Relaxed structures: P42/mnm IrO2(100) on R-3c Ga2O3(10-11)

5 cells of IrO2(100) on 3 of Ga2O3(10-11), with [01-1] along [1-10-1]; the film is strained by +2.5% and −2.8% in the plane and +0.7% along its normal. The learned potential PET-MAD placed the film on the substrate, for up to three pairs of terminations. DFT then relaxed up to 6 Å on each side of the interface, with the rest of the substrate held and the rest of the film rigid, and the same atoms of each slab alone.

The interface (54 Ga, 30 Ir and 141 O atoms), relaxed in r2SCAN+rVV10:
225
Lattice="2.4927 4.6996 0 -12.4637 4.6996 0 0 0 46.08" pbc="T T F"
O -8.932 4.528 6.989
O -3.947 4.528 6.989
O 1.039 4.528 6.989
Ga -7.424 3.928 7.732
Ga -2.439 3.928 7.732
Ga -9.917 8.627 7.732
O -6.186 2.564 7.841
O -1.2 2.564 7.841
O -8.678 7.264 7.841
Ga -2.193 0.969 8.197
Ga -9.672 5.668 8.197
Ga -4.686 5.668 8.197
O -11.502 5.424 8.48
O -6.516 5.424 8.48
O -1.531 5.424 8.48
O -8.264 3.15 9.295
O -3.278 3.15 9.295
O -10.757 7.849 9.295
Ga -4.959 2.318 9.395
Ga 0.027 2.318 9.395
Ga -7.451 7.018 9.395
O -1.404 0.952 9.96
O -8.883 5.652 9.96
O -3.897 5.652 9.96
Ga -7.482 4.293 10.543
Ga -2.497 4.293 10.543
Ga -9.975 8.993 10.543
O -5.724 3.575 10.735
O -0.738 3.575 10.735
O -8.216 8.275 10.735
O -11.687 6.022 11.202
O -6.702 6.022 11.202
O -1.716 6.022 11.202
Ga -9.963 5.304 11.558
Ga -4.978 5.304 11.558
Ga 0.008 5.304 11.558
O -8.486 3.942 12.078
O -3.5 3.942 12.078
O 1.485 3.942 12.078
Ga -4.986 2.582 12.452
Ga 0 2.582 12.452
Ga -7.478 7.282 12.452
O -1.736 1.837 12.827
O -9.215 6.537 12.827
O -4.229 6.537 12.827
O -10.727 4.328 13.266
O -5.742 4.328 13.266
O -0.756 4.328 13.266
Ga -7.478 3.583 13.642
Ga -2.493 3.583 13.642
Ga -9.971 8.283 13.642
O -4.005 2.238 14.074
O 0.98 2.238 14.074
O -6.498 6.938 14.074
Ga -9.971 5.593 14.507
Ga -4.986 5.593 14.507
Ga 0 5.593 14.507
O -8.235 4.848 14.882
O -3.249 4.848 14.882
O 1.736 4.848 14.882
O -6.722 2.64 15.321
O -1.736 2.64 15.321
O -9.215 7.339 15.321
Ga -4.985 1.894 15.697
Ga 0 1.895 15.697
Ga -7.478 6.594 15.697
O -10.951 5.249 16.129
O -5.966 5.249 16.129
O -0.98 5.249 16.129
Ga -7.478 3.905 16.562
Ga -2.493 3.905 16.562
Ga -9.971 8.604 16.562
O -4.229 3.159 16.937
O 0.756 3.159 16.937
O -6.722 7.859 16.937
O -0.756 0.951 17.376
O -8.235 5.65 17.376
O -3.249 5.65 17.376
Ga -9.971 4.905 17.752
Ga -4.986 4.905 17.752
Ga 0 4.905 17.752
O -6.498 3.561 18.184
O -1.513 3.561 18.184
O -8.991 8.26 18.184
Ga -4.986 2.216 18.617
Ga 0 2.216 18.617
Ga -7.478 6.915 18.617
O -3.249 1.471 18.992
O -10.727 6.17 18.992
O -5.742 6.17 18.992
O -9.215 3.962 19.431
O -4.229 3.962 19.431
O 0.756 3.962 19.431
Ga -7.491 3.198 19.789
Ga -2.488 3.219 19.838
Ga -9.967 7.932 19.806
O -3.459 6.537 20.21
O -8.472 6.604 20.201
O -0.997 1.864 20.251
Ga -10.02 5.232 20.615
Ga -4.97 5.198 20.702
Ga 0.025 5.2 20.71
O -6.698 4.437 21.025
O -11.735 4.487 21.026
O -1.703 4.477 21.084
O -5.724 6.921 21.431
O -10.791 6.975 21.497
O -3.207 2.282 21.576
Ga -7.476 6.2 21.77
Ga -2.456 6.189 21.775
Ga -0.03 1.497 21.858
O -8.964 4.922 22.125
O 0.995 4.843 22.377
O -3.967 4.91 22.364
Ga -7.367 3.453 22.711
Ga -10.04 8.165 22.794
Ga -2.538 3.557 22.915
O -5.652 2.735 22.997
O -8.366 7.376 23.068
O -0.768 2.743 23.207
O -11.616 5.13 23.499
O -6.685 5.205 23.493
Ga -9.817 4.526 23.705
O -1.663 5.201 23.671
O -6.137 7.814 23.996
Ga 0.06 4.445 24.086
Ga -4.927 4.931 24.109
O 1.495 3.068 24.496
Ga -5.001 1.939 24.597
O -3.7 3.514 24.61
Ga -7.52 6.524 24.571
Ga 0.081 1.63 24.713
O -8.977 5.458 25.121
O -4.308 6.422 25.128
O -1.67 1.161 25.162
O -0.346 3.715 26.046
O -5.691 4.548 26.017
O -11.38 5.561 26.182
O -7.245 7.401 26.177
O -4.292 1.692 26.279
Ir 1.279 2.746 26.814
Ir -4.137 3.594 26.842
Ir -9.664 4.636 26.807
Ir -5.556 6.422 26.795
Ir -0.138 5.52 26.881
O -8.04 3.622 27.541
O -2.549 2.639 27.643
O 1.418 4.551 27.608
O -4.049 5.431 27.612
O -9.6 6.432 27.605
O 0.214 2.212 28.341
O -5.286 3.136 28.324
O -6.802 5.953 28.266
O -8.29 8.746 28.303
O -1.31 4.997 28.351
Ir -6.884 4.127 29.032
Ir -8.376 6.931 29.044
Ir 0.12 0.353 29.065
Ir -1.385 3.178 29.088
Ir -2.888 5.989 29.074
O -1.412 1.363 29.894
O -2.929 4.184 29.897
O -8.416 5.121 29.862
O -4.431 7.012 29.866
O -9.9 7.946 29.888
O -4.176 1.841 30.505
O -0.18 3.721 30.512
O -5.679 4.66 30.489
O -11.146 5.597 30.497
O -7.167 7.474 30.483
Ir 1.343 2.705 31.321
Ir -4.15 3.645 31.321
Ir -9.626 4.582 31.313
Ir -0.153 5.525 31.323
Ir -5.642 6.465 31.311
O -2.628 2.626 32.154
O -8.112 3.565 32.154
O 1.36 4.505 32.154
O -4.124 5.445 32.154
O -9.608 6.385 32.154
O 0.113 2.158 32.731
O -5.371 3.098 32.731
O -1.382 4.978 32.731
O -6.866 5.917 32.731
O -8.362 8.737 32.731
Ir 0.091 0.363 33.568
Ir -1.405 3.183 33.568
Ir -6.889 4.123 33.568
Ir -2.901 6.002 33.568
Ir -8.385 6.942 33.568
O -1.429 1.384 34.412
O -2.924 4.204 34.412
O -8.408 5.144 34.412
O -4.42 7.023 34.412
O -9.904 7.963 34.412
O -4.168 1.85 34.988
O -0.18 3.73 34.988
O -5.664 4.67 34.988
O -11.148 5.61 34.988
O -7.159 7.49 34.988
Ir 1.344 2.711 35.837
Ir -4.14 3.651 35.837
Ir -9.624 4.591 35.837
Ir -0.151 5.531 35.837
Ir -5.635 6.471 35.837
O -2.6 2.642 36.661
O -8.084 3.582 36.661
O 1.389 4.521 36.661
O -4.095 5.461 36.661
O -9.579 6.401 36.661
O 0.144 2.156 37.256
O -5.34 3.096 37.256
O -1.352 4.975 37.256
O -6.836 5.915 37.256
O -8.331 8.735 37.256
Ir 0.07 0.32 38.09
Ir -1.426 3.14 38.09
Ir -6.91 4.08 38.09
Ir -2.921 5.96 38.09
Ir -8.405 6.899 38.09
O -1.176 1.477 39.068
O -2.672 4.296 39.068
O -8.156 5.236 39.068
O -4.167 7.116 39.068
O -9.651 8.056 39.068

The strained slab of P42/mnm IrO2(100) alone (30 Ir and 60 O atoms), relaxed in r2SCAN+rVV10:
90
Lattice="2.4927 4.6996 0 -12.4637 4.6996 0 0 0 26.88" pbc="T T F"
O -3.998 1.883 6.906
O -0.01 3.763 6.906
O -5.494 4.703 6.906
O -10.978 5.643 6.906
O -6.99 7.522 6.905
Ir 1.352 2.664 7.812
Ir -4.132 3.604 7.812
Ir -9.616 4.543 7.812
Ir -0.144 5.484 7.812
Ir -5.628 6.424 7.812
O -2.56 2.626 8.618
O -8.044 3.566 8.618
O 1.428 4.506 8.618
O -4.056 5.446 8.617
O -9.54 6.386 8.618
O 0.188 2.184 9.267
O -5.296 3.124 9.267
O -1.308 5.004 9.267
O -6.792 5.944 9.267
O -8.287 8.764 9.267
Ir 0.121 0.357 10.054
Ir -1.375 3.177 10.055
Ir -6.859 4.117 10.055
Ir -2.871 5.996 10.054
Ir -8.355 6.937 10.054
O -1.4 1.375 10.893
O -2.896 4.195 10.893
O -8.38 5.135 10.893
O -4.391 7.015 10.893
O -9.876 7.955 10.893
O -4.139 1.852 11.484
O -0.15 3.732 11.484
O -5.634 4.672 11.485
O -11.118 5.612 11.484
O -7.13 7.492 11.484
Ir 1.366 2.711 12.319
Ir -4.118 3.651 12.319
Ir -9.602 4.591 12.319
Ir -0.13 5.531 12.319
Ir -5.614 6.471 12.319
O -2.603 2.632 13.155
O -8.087 3.572 13.155
O 1.385 4.512 13.155
O -4.099 5.452 13.155
O -9.583 6.392 13.155
O 0.138 2.164 13.732
O -5.346 3.104 13.732
O -1.357 4.984 13.732
O -6.841 5.924 13.732
O -8.337 8.744 13.732
Ir 0.116 0.37 14.569
Ir -1.38 3.189 14.569
Ir -6.864 4.129 14.569
Ir -2.876 6.009 14.569
Ir -8.36 6.949 14.569
O -1.404 1.39 15.412
O -2.899 4.21 15.412
O -8.383 5.15 15.412
O -4.395 7.03 15.412
O -9.879 7.97 15.412
O -4.143 1.857 15.988
O -0.155 3.737 15.988
O -5.639 4.677 15.988
O -11.123 5.617 15.988
O -7.135 7.496 15.988
Ir 1.369 2.718 16.838
Ir -4.115 3.658 16.838
Ir -9.599 4.598 16.838
Ir -0.126 5.538 16.838
Ir -5.61 6.478 16.838
O -2.575 2.648 17.662
O -8.059 3.588 17.662
O 1.414 4.528 17.662
O -4.07 5.468 17.662
O -9.555 6.408 17.662
O 0.169 2.162 18.257
O -5.315 3.102 18.257
O -1.327 4.982 18.257
O -6.811 5.922 18.257
O -8.306 8.742 18.257
Ir 0.095 0.327 19.091
Ir -1.401 3.146 19.091
Ir -6.885 4.086 19.091
Ir -2.896 5.966 19.091
Ir -8.38 6.906 19.091
O -1.151 1.483 20.069
O -2.647 4.303 20.069
O -8.131 5.243 20.069
O -4.142 7.123 20.069
O -9.627 8.062 20.069
